Relaxed surfaces of Ti5Nb3 (P4/mmm)

Miller indices refer to the conventional cell with roughly a = 3.3 Å, c = 12.6 Å. A slab's termination, or an adsorbate's site, needn't be the most stable one. Unless it was free, the lattice is the bulk crystal's, which may come from another functional.

A (001) slab (3 Nb and 5 Ti atoms), relaxed in PBEsol with the first 4 atoms held:
8
Lattice="3.4012 0 0 0 3.4012 0 0 0 24.8765" pbc="T T F"
Ti 0 0 10.258
Nb 1.701 1.701 11.736
Ti 0 0 13.125
Ti 1.701 1.701 14.656
Ti 0 0 7.418
Nb 1.701 1.701 8.751
Nb 0 0 16.11
Ti 1.701 1.701 17.456

A (205) slab (24 Nb and 40 Ti atoms), relaxed in PBEsol:
64
Lattice="3.4012 0 0 0 30.9387 0 0 0 25.0056" pbc="T T F"
Ti 0 30.377 7.543
Nb 1.701 28.3 7.619
Ti 0 26.227 7.921
Nb 1.701 13.039 8.008
Ti 0 10.952 8.167
Ti 1.701 23.925 8.474
Ti 1.701 8.565 8.603
Nb 0 6.479 8.87
Nb 0 21.842 8.857
Ti 1.701 4.308 9.018
Ti 1.701 19.7 9.055
Ti 0 1.911 9.418
Ti 0 17.347 9.482
Nb 1.701 15.187 9.553
Nb 1.701 30.676 9.572
Ti 0 28.451 9.78
Nb 1.701 26.189 9.983
Ti 0 12.961 10.072
Nb 1.701 10.738 10.25
Ti 0 24.031 10.571
Ti 0 8.589 10.721
Ti 1.701 6.384 10.951
Ti 1.701 21.826 10.956
Nb 0 4.168 11.077
Nb 0 19.601 11.108
Ti 1.701 2.097 11.609
Ti 1.701 17.461 11.623
Ti 0 15.266 11.737
Ti 0 30.78 11.75
Nb 1.701 28.65 12.081
Nb 1.701 13.134 12.272
Ti 0 26.483 12.346
Ti 0 10.952 12.659
Nb 1.701 24.301 12.733
Nb 1.701 8.785 12.924
Ti 0 6.654 13.256
Ti 0 22.169 13.269
Ti 1.701 4.399 13.397
Ti 1.701 19.974 13.383
Nb 0 2.327 13.929
Nb 0 17.833 13.897
Ti 1.701 15.608 14.05
Ti 1.701 0.112 14.054
Ti 0 28.846 14.284
Ti 0 13.403 14.434
Nb 1.701 26.696 14.756
Ti 0 24.473 14.934
Nb 1.701 11.246 15.022
Ti 0 8.983 15.226
Nb 1.701 6.758 15.434
Ti 0 20.088 15.524
Nb 1.701 22.247 15.452
Ti 0 4.585 15.588
Ti 1.701 2.188 15.988
Ti 1.701 17.735 15.95
Nb 0 0.017 16.135
Nb 0 15.592 16.148
Ti 1.701 28.869 16.402
Ti 1.701 13.51 16.532
Ti 0 26.482 16.839
Nb 1.701 24.395 16.998
Ti 0 11.208 17.085
Nb 1.701 9.135 17.387
Ti 0 7.057 17.462
